Relaxed surfaces of Cs2Mg25H52 (C2/m)

Miller indices refer to the conventional cell with roughly a = 6.3 Å, b = 6.3 Å, c = 43.4 Å, beta = 92.5°. A slab's termination, or an adsorbate's site, needn't be the most stable one. Unless it was free, the lattice is the bulk crystal's, which may come from another functional.

A (021) slab (8 Cs, 208 H and 100 Mg atoms), relaxed in r2SCAN+rVV10 with the first 158 atoms held:
316
Lattice="6.3318 0 0 -1.291 43.4359 0 0 0 31.0553" pbc="T T F"
H 0 5.428 12.471
Cs 2.617 22.585 12.485
H -0.609 22.945 12.511
H 1.875 39.849 12.506
H 0 8.416 12.689
Mg 5.368 24.888 12.652
H 1.875 42.837 12.724
Mg 1.943 26.276 12.754
H 3.859 26.26 12.752
H 0.025 26.425 12.764
H 3.166 2.389 12.941
H 0.001 11.407 12.906
Mg 5.021 27.829 12.867
H -0.056 29.307 12.974
Mg 1.868 29.291 12.973
H 3.799 29.312 12.975
H -0.027 14.404 13.123
Mg 5.042 30.803 13.083
H 3.166 5.378 13.159
H -0.053 32.293 13.192
Mg 1.876 32.287 13.191
H 3.804 32.293 13.192
Mg 5.041 33.786 13.301
H 3.165 8.366 13.377
H 0.141 17.37 13.421
H -0.053 35.279 13.409
Mg 1.875 35.277 13.409
H 3.804 35.279 13.409
Mg 5.041 36.773 13.518
H 3.167 11.357 13.595
H -0.053 38.266 13.627
Mg 1.875 38.266 13.627
H 3.804 38.266 13.627
Mg 5.041 39.76 13.736
H 3.139 14.354 13.815
H -0.054 41.254 13.845
Mg 1.875 41.254 13.845
H 3.803 41.254 13.845
H 3.306 17.331 13.95
H 1.734 24.728 13.957
Mg 5.041 42.748 13.954
H 1.237 0.806 14.062
Mg 3.166 0.806 14.062
H 5.094 0.806 14.062
H 1.902 27.706 14.093
Mg 0 2.3 14.171
H 1.237 3.793 14.28
Mg 3.166 3.794 14.28
H 5.094 3.793 14.28
H 1.874 30.703 14.312
Mg 0 5.287 14.389
H 1.237 6.781 14.498
Mg 3.166 6.783 14.498
H 5.094 6.781 14.498
H 4.9 24.69 14.486
H 1.875 33.693 14.53
Mg 0 8.273 14.607
H 1.237 9.767 14.715
Mg 3.165 9.773 14.716
H 5.093 9.767 14.715
H 1.875 36.682 14.748
Mg -0.001 11.257 14.824
H 5.068 27.656 14.784
H 1.242 12.747 14.933
Mg 3.172 12.769 14.934
H 5.097 12.753 14.933
Mg 0.019 14.231 15.041
H 5.039 30.653 15.001
H 1.875 39.67 14.966
H 5.016 15.635 15.143
H 1.182 15.8 15.155
Mg 3.098 15.784 15.154
H 5.041 33.643 15.219
H 1.875 42.658 15.184
Mg -0.327 17.171 15.255
H 3.166 2.21 15.401
H 5.65 19.114 15.396
Cs 2.424 19.475 15.423
H 5.041 36.632 15.436
H 3.166 5.198 15.619
Cs -0.549 22.355 15.633
H 2.557 22.716 15.659
H 5.041 39.62 15.654
H 3.165 8.187 15.837
Mg 2.202 24.659 15.8
H 0.693 26.031 15.9
Mg 5.109 26.047 15.902
H 3.191 26.196 15.912
H 5.041 42.608 15.872
Mg 1.856 27.599 16.015
H 0 2.16 16.089
H 3.167 11.178 16.054
H 0.633 29.083 16.123
H 3.11 29.078 16.122
Mg 5.034 29.062 16.121
Mg 1.876 30.574 16.231
H 0 5.148 16.307
H 3.139 14.175 16.271
H 0.638 32.063 16.34
H 3.113 32.063 16.34
Mg 5.041 32.057 16.339
Mg 1.875 33.557 16.449
H 0 8.137 16.525
H 3.306 17.14 16.569
H 0.638 35.05 16.557
H 3.113 35.05 16.557
Mg 5.041 35.048 16.557
H 0.001 11.127 16.743
Mg 1.875 36.543 16.666
H 0.638 38.037 16.775
H 3.113 38.037 16.775
Mg 5.041 38.036 16.775
Mg 1.875 39.531 16.884
H -0.027 14.124 16.963
H 0.638 41.025 16.993
H 3.112 41.025 16.993
Mg 5.041 41.024 16.993
H 0.141 17.102 17.098
H 4.9 24.499 17.105
Mg 1.875 42.518 17.102
Mg 0 0.577 17.211
H 1.928 0.576 17.21
H 4.403 0.576 17.21
H 5.068 27.477 17.241
Mg 3.166 2.07 17.319
Mg 0 3.565 17.428
H 1.928 3.564 17.428
H 4.403 3.564 17.428
Mg 3.166 5.058 17.537
H 5.039 30.474 17.46
Mg 0 6.553 17.646
H 1.928 6.551 17.646
H 4.403 6.551 17.646
H 1.734 24.46 17.634
H 5.041 33.464 17.678
Mg 3.166 8.044 17.755
Mg -0.001 9.544 17.864
H 1.928 9.538 17.863
H 4.403 9.538 17.863
H 1.902 27.426 17.932
H 5.041 36.453 17.896
Mg 3.165 11.027 17.972
Mg 0.007 12.539 18.082
H 1.931 12.523 18.081
H 4.408 12.518 18.081
H 1.874 30.423 18.149
H 5.041 39.441 18.114
Mg 3.185 14.002 18.189
H 1.85 15.405 18.291
Mg -0.068 15.554 18.302
H 4.347 15.57 18.303
H 5.041 42.429 18.332
Mg 2.839 16.942 18.403
H 1.875 33.414 18.367
H 0 1.981 18.549
H 2.484 18.885 18.544
Cs 5.59 19.246 18.571
H 1.875 36.403 18.584
H 4.957 28.438 8.274
H 4.555 25.308 8.444
H 4.989 31.269 8.626
H 5.023 34.191 8.852
Cs -0.082 23.213 9.096
H 5.033 37.144 9.069
H 0.698 26.688 9.179
Mg 5.155 26.916 9.226
H 5.038 40.111 9.287
H 2.91 23.214 9.481
H 5.04 43.086 9.503
Mg 5.007 29.725 9.635
H 0.002 2.63 9.725
H 3.226 26.869 9.711
H 0.666 29.636 9.65
Mg 1.815 28.063 9.826
H 3.045 29.615 9.764
Mg 3.204 25.006 9.856
H 0.678 32.591 9.906
H 3.051 32.591 9.942
Mg 5.028 32.636 9.863
H 0.007 5.605 9.957
Mg 1.862 31.072 10.033
H 0.681 35.561 10.13
H 3.055 35.56 10.14
Mg 5.033 35.581 10.074
H 0.019 8.571 10.173
Mg 1.865 34.051 10.248
H 0.685 38.532 10.342
H 3.059 38.532 10.345
Mg 5.037 38.544 10.288
H 0.034 11.523 10.381
H 0.081 14.418 10.5
Mg 1.87 37.027 10.461
Mg 5.04 41.516 10.503
H 0.687 41.509 10.557
H 3.061 41.509 10.557
Mg 0.001 1.056 10.719
Mg 1.873 40.003 10.668
H 1.98 1.053 10.774
H 4.353 1.053 10.774
Mg 0.003 4.033 10.948
H 4.804 24.89 10.874
H 5.178 28.061 10.864
Mg 1.875 42.982 10.885
H 1.982 4.033 10.997
H 4.355 4.034 10.994
Mg 3.168 2.527 11.103
H 0.567 17.478 11.052
H 5.046 31.024 11.147
Mg 0.008 7.008 11.176
H 1.987 7.014 11.221
H 4.36 7.016 11.214
Mg 3.171 5.509 11.323
H 1.863 25.043 11.253
Mg 0.021 9.973 11.392
H 1.999 9.999 11.444
H 4.372 9.995 11.431
H 5.042 33.979 11.363
Mg 3.177 8.494 11.543
Mg 0.057 12.911 11.607
H 4.403 12.982 11.649
H 4.357 15.987 11.616
H 5.04 36.946 11.577
H 2.026 12.975 11.661
Mg -0.093 15.783 11.686
H 1.841 27.918 11.67
Mg 3.203 11.485 11.763
H 5.04 39.92 11.793
H 1.856 30.902 11.873
Mg 3.24 14.499 11.989
H 5.041 42.899 12.009
H 1.855 15.723 12.086
Cs 5.213 19.449 12.096
H 1.868 33.886 12.086
H 0 2.443 12.228
H 1.872 36.87 12.3
H 2.153 19.371 12.436
Mg 1.905 17.513 12.516
Mg -0.031 24.317 18.54
H -0.278 22.46 18.619
H 0.003 4.961 18.756
H 1.875 39.387 18.828
H 0.007 7.944 18.97
Cs 2.994 22.382 18.959
H 0.02 26.107 18.97
H 1.875 42.368 19.046
Mg 4.967 27.332 19.066
H 0.019 10.929 19.183
H 3.166 1.91 19.263
Mg 5.003 30.345 19.292
H 0.034 13.912 19.386
H 3.85 25.843 19.439
Mg 1.968 26.047 19.369
H 3.804 28.849 19.406
H -0.151 28.855 19.395
Mg 1.818 28.919 19.448
H 3.167 4.885 19.478
Mg 5.03 33.336 19.512
H -0.125 31.831 19.612
H 3.834 31.836 19.625
H 3.165 7.851 19.692
Mg 1.854 31.857 19.663
Mg 5.036 36.321 19.732
H 0.012 16.787 19.802
H -0.112 34.816 19.834
H 3.847 34.815 19.841
H 3.161 10.806 19.908
Mg 1.867 34.822 19.879
H 1.308 24.353 20.003
Mg 5.039 39.304 19.952
H -0.107 37.797 20.059
Mg 1.872 37.798 20.107
H 3.851 37.797 20.061
H 3.029 13.769 20.191
H 3.403 16.941 20.181
Mg 5.041 42.285 20.17
H -0.105 40.778 20.281
Mg 1.874 40.774 20.336
H 3.853 40.778 20.282
Mg 0.002 1.827 20.387
H 1.188 0.321 20.499
H 5.146 0.321 20.498
Mg 3.167 0.315 20.552
Mg 0.005 4.804 20.594
H 1.794 27.412 20.555
H 1.19 3.298 20.713
H 5.148 3.298 20.71
H 1.841 30.307 20.675
Mg 3.169 3.287 20.768
Mg 0.01 7.779 20.807
H 1.193 6.27 20.926
H 5.151 6.271 20.916
H 1.856 33.259 20.882
Mg 3.173 6.249 20.981
Mg 0.013 10.758 21.022
H 1.197 9.239 21.149
H 5.156 9.24 21.113
H 1.868 36.226 21.098
Mg 3.179 9.195 21.192
Mg 0.06 13.767 21.23
Mg 5.002 16.824 21.199
H 5.162 12.215 21.292
H 4.981 14.962 21.344
H 1.872 39.201 21.33
Mg 3.2 12.106 21.42
H 1.209 12.194 21.405
H 5.297 18.616 21.574
H 1.875 42.181 21.552
H 3.169 1.719 21.769
Mg 3.052 14.914 21.829
H 1.177 15.143 21.876
H 3.174 4.686 21.986
Cs 1.957 18.617 21.959
H 3.183 7.64 22.203
H 3.218 10.562 22.429
H 3.652 16.522 22.611
H 3.25 13.393 22.781

A (010) slab (8 Cs, 208 H and 100 Mg atoms), relaxed in r2SCAN+rVV10:
316
Lattice="6.3318 0 0 1.8748 43.3211 0 0 0 29.5354" pbc="T T F"
H 6.085 11.92 8.65
H 2.121 31.401 8.65
H 0 0 8.66
H 6.291 2.977 8.659
H 6.247 5.954 8.658
H 6.198 8.933 8.655
H 6.079 14.981 8.714
H 2.127 28.34 8.714
H 2.009 34.388 8.655
H 1.96 37.367 8.658
H 1.915 40.345 8.659
H 4.887 17.857 9.03
H 3.319 25.464 9.03
H 1.804 16.522 9.716
H 6.402 26.799 9.716
Mg 6.312 1.488 9.762
Mg 6.273 4.465 9.761
Mg 6.232 7.443 9.76
Mg 6.191 10.424 9.757
H 1.764 13.334 9.813
Mg 6.102 13.406 9.759
Cs 5.922 20.243 9.807
Cs 2.284 23.078 9.807
Mg 2.104 29.915 9.759
H 6.443 29.988 9.813
Mg 2.016 32.897 9.757
Mg 1.975 35.878 9.76
Mg 1.934 38.856 9.761
Mg 1.895 41.833 9.762
H 1.956 1.485 9.914
H 4.337 1.491 9.916
H 1.917 4.46 9.911
H 4.298 4.465 9.917
H 1.877 7.433 9.902
H 4.259 7.44 9.923
H 1.84 10.41 9.879
H 4.223 10.405 9.948
Mg 5.994 16.379 9.933
Mg 2.213 26.942 9.933
H 3.983 32.916 9.948
H 6.367 32.911 9.879
H 3.948 35.881 9.923
H 6.329 35.888 9.902
H 3.909 38.856 9.917
H 6.29 38.861 9.911
H 3.87 41.83 9.916
H 6.251 41.836 9.914
H 4.152 13.392 10.021
H 2.736 19.636 10.002
H 5.47 23.685 10.002
H 4.054 29.929 10.021
Mg 3.282 17.756 10.101
Mg 4.925 25.565 10.101
Mg 3.166 0 10.186
Mg 3.127 2.975 10.186
Mg 3.088 5.949 10.186
Mg 3.045 8.921 10.189
Mg 3.017 11.887 10.2
Mg 5.189 31.434 10.2
Mg 5.162 34.4 10.189
Mg 5.119 37.372 10.186
Mg 5.08 40.346 10.186
Mg 2.787 14.835 10.283
H 4.156 16.032 10.326
H 4.051 27.289 10.326
Mg 5.42 28.486 10.283
H 0 0 11.16
H 6.294 2.976 11.16
H 6.258 5.951 11.159
H 6.233 8.927 11.156
H 6.213 11.906 11.151
H 6.406 14.861 11.18
H 6.227 17.812 11.234
H 1.979 25.509 11.234
H 1.801 28.46 11.18
H 1.994 31.415 11.151
H 1.974 34.394 11.156
H 1.948 37.37 11.159
H 1.912 40.345 11.16
H 3.166 0 12.036
H 3.127 2.976 12.036
H 3.087 5.951 12.036
H 3.045 8.925 12.037
H 2.996 11.904 12.05
H 3.334 17.819 11.987
H 4.873 25.502 11.987
H 5.211 31.417 12.05
H 5.162 34.396 12.037
H 5.12 37.37 12.036
H 5.08 40.345 12.036
H 2.834 14.855 12.117
H 5.373 28.466 12.117
Mg 0 0 13.061
Mg 6.293 2.976 13.061
Mg 6.256 5.952 13.06
Mg 6.222 8.928 13.059
Mg 6.199 11.902 13.057
H 4.959 13.406 13.149
Mg 6.265 14.881 13.09
Mg 5.864 17.83 13.084
H 5.652 19.816 13.074
H 2.554 23.505 13.074
Mg 2.343 25.491 13.084
Mg 1.942 28.441 13.09
H 3.248 29.915 13.149
Mg 2.008 31.419 13.057
Mg 1.985 34.394 13.059
Mg 1.95 37.369 13.06
Mg 1.913 40.345 13.061
H 1.227 1.494 13.176
H 5.067 1.481 13.176
H 1.189 4.469 13.176
H 5.028 4.457 13.175
H 1.152 7.443 13.177
H 4.992 7.433 13.172
H 1.119 10.413 13.178
H 4.96 10.411 13.165
H 1.112 13.363 13.239
H 4.904 16.243 13.196
H 1.069 16.492 13.162
Cs 2.438 20.149 13.156
Cs 5.769 23.172 13.156
H 7.138 26.829 13.162
H 3.302 27.078 13.196
H 7.095 29.959 13.239
H 3.247 32.911 13.165
H 7.088 32.908 13.178
H 3.215 35.888 13.172
H 7.055 35.878 13.177
H 3.178 38.864 13.175
H 7.018 38.852 13.176
H 3.14 41.84 13.176
H 6.98 41.827 13.176
Mg 3.147 1.488 13.314
Mg 3.108 4.464 13.314
Mg 3.071 7.441 13.316
Mg 3.038 10.419 13.317
Mg 3.041 13.405 13.35
Mg 2.982 16.436 13.316
Mg 5.224 26.885 13.316
Mg 5.166 29.916 13.35
Mg 5.169 32.902 13.317
Mg 5.135 35.88 13.316
Mg 5.098 38.857 13.314
Mg 5.06 41.833 13.314
H 3.166 0 14.508
H 3.128 2.976 14.508
H 3.09 5.951 14.509
H 3.055 8.927 14.51
H 3.036 11.896 14.516
H 3.022 14.914 14.516
H 5.185 28.407 14.516
H 5.171 31.425 14.516
H 5.151 34.394 14.51
H 5.117 37.37 14.509
H 5.079 40.345 14.508
H 3.115 17.897 14.585
H 5.092 25.424 14.585
H 0 0 15.027
H 6.293 2.976 15.027
H 6.256 5.951 15.027
H 6.221 8.927 15.026
H 6.201 11.896 15.019
H 6.188 14.914 15.02
H 6.281 17.897 14.95
H 1.926 25.424 14.95
H 2.019 28.407 15.02
H 2.005 31.425 15.019
H 1.985 34.394 15.026
H 1.951 37.37 15.027
H 1.913 40.345 15.027
Mg 6.313 1.488 16.221
Mg 6.274 4.464 16.221
Mg 6.237 7.441 16.22
Mg 6.203 10.419 16.219
Mg 6.207 13.405 16.186
Mg 6.148 16.436 16.219
Mg 2.058 26.885 16.219
Mg 2 29.916 16.186
Mg 2.003 32.902 16.219
Mg 1.969 35.88 16.22
Mg 1.932 38.857 16.221
Mg 1.894 41.833 16.221
H 4.278 13.363 16.297
H 1.739 16.243 16.339
H 6.468 27.078 16.339
H 3.929 29.959 16.297
H 1.901 1.481 16.36
H 4.393 1.494 16.359
H 1.863 4.457 16.36
H 4.355 4.469 16.359
H 1.826 7.433 16.363
H 4.318 7.443 16.358
H 1.794 10.411 16.37
H 4.285 10.413 16.358
H 1.793 13.406 16.386
Mg 3.099 14.881 16.446
H 4.235 16.492 16.374
Cs 5.604 20.149 16.379
Cs 2.603 23.172 16.379
H 3.972 26.829 16.374
Mg 5.108 28.441 16.446
H 6.414 29.915 16.386
H 3.922 32.908 16.358
H 6.413 32.911 16.37
H 3.889 35.878 16.358
H 6.381 35.888 16.363
H 3.852 38.852 16.359
H 6.344 38.864 16.36
H 3.814 41.827 16.359
H 6.306 41.84 16.36
Mg 3.166 0 16.474
Mg 3.128 2.976 16.475
Mg 3.09 5.952 16.475
Mg 3.056 8.928 16.477
Mg 3.033 11.902 16.479
Mg 2.698 17.83 16.452
H 2.486 19.816 16.461
H 5.72 23.505 16.461
Mg 5.508 25.491 16.452
Mg 5.174 31.419 16.479
Mg 5.151 34.394 16.477
Mg 5.116 37.369 16.475
Mg 5.079 40.345 16.475
H 6 14.855 17.418
H 2.207 28.466 17.418
H 0 0 17.5
H 6.293 2.976 17.5
H 6.253 5.951 17.499
H 6.211 8.925 17.498
H 6.162 11.904 17.485
H 6.5 17.819 17.548
H 1.707 25.502 17.548
H 2.045 31.417 17.485
H 1.996 34.396 17.498
H 1.954 37.37 17.499
H 1.914 40.345 17.5
H 3.061 17.812 18.301
H 5.145 25.509 18.301
H 3.166 0 18.375
H 3.128 2.976 18.375
H 3.092 5.951 18.377
H 3.067 8.927 18.38
H 3.047 11.906 18.384
H 3.24 14.861 18.355
H 4.967 28.46 18.355
H 5.16 31.415 18.384
H 5.14 34.394 18.38
H 5.114 37.37 18.377
H 5.078 40.345 18.375
H 0.99 16.032 19.21
H 7.217 27.289 19.21
Mg 0 0 19.35
Mg 6.292 2.975 19.349
Mg 6.254 5.949 19.349
Mg 6.211 8.921 19.347
Mg 6.183 11.887 19.335
Mg 5.953 14.835 19.252
Mg 2.254 28.486 19.252
Mg 2.024 31.434 19.335
Mg 1.996 34.4 19.347
Mg 1.953 37.372 19.349
Mg 1.914 40.346 19.349
Mg 6.448 17.756 19.434
Mg 1.759 25.565 19.434
H 0.986 13.392 19.514
H 5.902 19.636 19.533
H 2.305 23.685 19.533
H 7.22 29.929 19.514
H 1.171 1.491 19.62
H 5.122 1.485 19.621
H 1.132 4.465 19.618
H 5.083 4.46 19.624
H 1.093 7.44 19.613
H 5.043 7.433 19.633
H 1.057 10.405 19.587
Mg 2.828 16.379 19.602
Mg 5.379 26.942 19.602
H 7.149 32.916 19.587
H 3.163 35.888 19.633
H 7.114 35.881 19.613
H 3.124 38.861 19.624
H 7.075 38.856 19.618
H 3.085 41.836 19.621
H 7.036 41.83 19.62
H 5.006 10.41 19.656
H 4.93 13.334 19.722
Cs 2.756 20.243 19.729
Cs 5.45 23.078 19.729
H 3.277 29.988 19.722
H 3.201 32.911 19.656
Mg 3.146 1.488 19.774
Mg 3.107 4.465 19.774
Mg 3.066 7.443 19.775
Mg 3.025 10.424 19.779
Mg 2.936 13.406 19.776
H 4.97 16.522 19.819
H 3.236 26.799 19.819
Mg 5.27 29.915 19.776
Mg 5.182 32.897 19.779
Mg 5.141 35.878 19.775
Mg 5.1 38.856 19.774
Mg 5.06 41.833 19.774
H 1.721 17.857 20.505
H 6.485 25.464 20.505
H 2.914 14.981 20.822
H 5.293 28.34 20.822
H 3.166 0 20.876
H 3.125 2.977 20.876
H 3.081 5.954 20.877
H 3.032 8.933 20.88
H 2.919 11.92 20.886
H 5.287 31.401 20.886
H 5.175 34.388 20.88
H 5.126 37.367 20.877
H 5.081 40.345 20.876
